Relaxed structures from a DFT study of these cases:
- S in place of one Al atom in the top plane of the Al-terminated γ-TiAl(110) surface; indices of the four-atom cell
- S in place of one Al atom 2.7 Å below the Al-terminated γ-TiAl(110) surface; indices of the four-atom cell
- S in place of one Al atom 5.5 Å below the Al-terminated γ-TiAl(110) surface; indices of the four-atom cell

They can include metastable forms, forms that only their symmetry keeps from distorting, and reference structures, such as a clean host or a free molecule. Many lattices were held, and may come from another functional. Learned potentials proposed many of the starting structures, and made any amorphous part.

A slab (29 Al, 1 S and 24 Ti atoms), relaxed in rev-vdW-DF2 with the first 18 atoms held:
54
Lattice="8.5959 0 0 -2.7507 7.9604 0 0 0 24.7" pbc="T T F"
Al 4.298 0 5.5
Al -0.459 1.327 5.5
Al 3.381 2.654 5.5
Al -1.375 3.98 5.5
Al 2.464 5.307 5.5
Al -2.292 6.634 5.5
Ti 1.92 0.663 6.904
Ti 5.759 1.99 6.904
Ti 1.003 3.317 6.904
Ti 4.842 4.644 6.904
Ti 0.086 5.97 6.904
Ti 3.925 7.297 6.904
Al 4.298 0 8.307
Al -0.459 1.327 8.307
Al 3.381 2.654 8.307
Al -1.375 3.98 8.307
Al 2.464 5.307 8.307
Al -2.292 6.634 8.307
Ti 1.913 0.661 9.727
Ti 5.766 1.992 9.727
Ti 0.994 3.312 9.729
Ti 4.854 4.646 9.73
Ti 0.075 5.967 9.73
Ti 3.934 7.301 9.729
Al 4.299 0.001 11.116
Al -0.458 1.326 11.123
Al 3.38 2.651 11.116
Al -1.374 3.982 11.127
Al 2.464 5.306 11.086
Al 6.302 6.63 11.127
Ti 1.906 0.655 12.494
Ti 5.773 1.997 12.495
Ti 0.995 3.315 12.528
Ti 4.837 4.642 12.521
Ti 0.091 5.97 12.521
Ti 3.934 7.297 12.527
Al 2.464 5.306 13.819
Al 4.294 0.014 13.893
Al -0.458 1.325 13.947
Al 3.385 2.636 13.894
Al 7.213 3.986 13.951
Al -2.285 6.624 13.951
Ti 1.952 0.676 15.351
Ti 5.726 1.971 15.351
Ti 1.032 3.344 15.373
Ti 4.781 4.644 15.353
Ti 0.144 5.963 15.352
Ti 3.9 7.267 15.372
S 2.462 5.31 16.316
Al 4.278 0.054 16.632
Al -0.458 1.324 16.65
Al 3.401 2.591 16.635
Al 7.192 3.989 16.649
Al -2.264 6.618 16.65

A slab (29 Al, 1 S and 24 Ti atoms), relaxed in rev-vdW-DF2 with the first 18 atoms held:
54
Lattice="8.5959 0 0 -2.7507 7.9604 0 0 0 24.7" pbc="T T F"
Al 4.298 0 5.5
Al -0.459 1.327 5.5
Al 3.381 2.654 5.5
Al -1.375 3.98 5.5
Al 2.464 5.307 5.5
Al -2.292 6.634 5.5
Ti 1.92 0.663 6.904
Ti 5.759 1.99 6.904
Ti 1.003 3.317 6.904
Ti 4.842 4.644 6.904
Ti 0.086 5.97 6.904
Ti 3.925 7.297 6.904
Al 4.298 0 8.307
Al -0.459 1.327 8.307
Al 3.381 2.654 8.307
Al -1.375 3.98 8.307
Al 2.464 5.307 8.307
Al -2.292 6.634 8.307
Ti 1.906 0.658 9.74
Ti 5.774 1.996 9.745
Ti 0.986 3.311 9.743
Ti 4.858 4.649 9.738
Ti 0.081 5.968 9.724
Ti 3.932 7.298 9.724
Al 3.382 2.652 11
Al -0.46 1.335 11.14
Al 7.224 3.968 11.139
Al 2.466 5.314 11.1
Al -2.29 6.633 11.13
Al 1.55 7.951 11.101
Ti 1.975 0.696 12.508
Ti 5.678 1.978 12.517
Ti 1.082 3.324 12.506
Ti 4.795 4.607 12.503
Ti 0.086 5.963 12.489
Ti 3.93 7.3 12.49
Al -0.456 1.331 13.895
Al -1.364 3.957 13.894
Al 2.446 5.382 13.896
Al -2.286 6.624 13.895
Al 1.576 7.866 13.9
S 3.405 2.646 14.083
Ti 1.977 0.669 15.296
Ti 5.696 1.95 15.299
Ti 1.093 3.321 15.288
Ti 4.803 4.602 15.293
Ti 0.086 5.945 15.312
Ti 3.944 7.29 15.312
Al -0.449 1.335 16.582
Al -1.358 3.937 16.58
Al 2.471 5.317 16.626
Al -2.282 6.615 16.597
Al 1.558 7.917 16.627
Al 3.391 2.635 16.716

A slab (29 Al, 1 S and 24 Ti atoms), relaxed in rev-vdW-DF2 with the first 18 atoms held:
54
Lattice="8.5959 0 0 -2.7507 7.9604 0 0 0 24.7" pbc="T T F"
Al 4.298 0 5.5
Al -0.459 1.327 5.5
Al 3.381 2.654 5.5
Al -1.375 3.98 5.5
Al 2.464 5.307 5.5
Al -2.292 6.634 5.5
Ti 1.92 0.663 6.904
Ti 5.759 1.99 6.904
Ti 1.003 3.317 6.904
Ti 4.842 4.644 6.904
Ti 0.086 5.97 6.904
Ti 3.925 7.297 6.904
Al 4.298 0 8.307
Al -0.459 1.327 8.307
Al 3.381 2.654 8.307
Al -1.375 3.98 8.307
Al 2.464 5.307 8.307
Al -2.292 6.634 8.307
Ti 1.952 0.69 9.732
Ti 5.71 1.99 9.733
Ti 1.055 3.322 9.739
Ti 4.804 4.618 9.739
Ti 0.079 5.968 9.719
Ti 3.931 7.304 9.719
Al 8.127 1.35 11.103
S 3.38 2.67 11.112
Al -1.373 3.98 11.103
Al 2.434 5.398 11.101
Al -2.297 6.646 11.103
Al 1.566 7.893 11.096
Ti 1.966 0.725 12.47
Ti 5.669 2.005 12.465
Ti 1.072 3.344 12.473
Ti 4.783 4.628 12.477
Ti 0.08 5.988 12.481
Ti 3.914 7.321 12.481
Al 4.288 0.017 13.905
Al -0.469 1.359 13.865
Al 7.212 3.996 13.867
Al 2.453 5.339 13.906
Al -2.3 6.658 13.874
Al 3.37 2.679 14.025
Ti 1.902 0.689 15.306
Ti 5.751 2.019 15.299
Ti 0.987 3.341 15.303
Ti 4.838 4.672 15.307
Ti 0.075 5.997 15.314
Ti 3.915 7.323 15.311
Al 4.284 0.034 16.634
Al 8.121 1.353 16.61
Al -1.385 4.007 16.612
Al 2.456 5.329 16.635
Al 6.292 6.661 16.615
Al 3.37 2.681 16.681
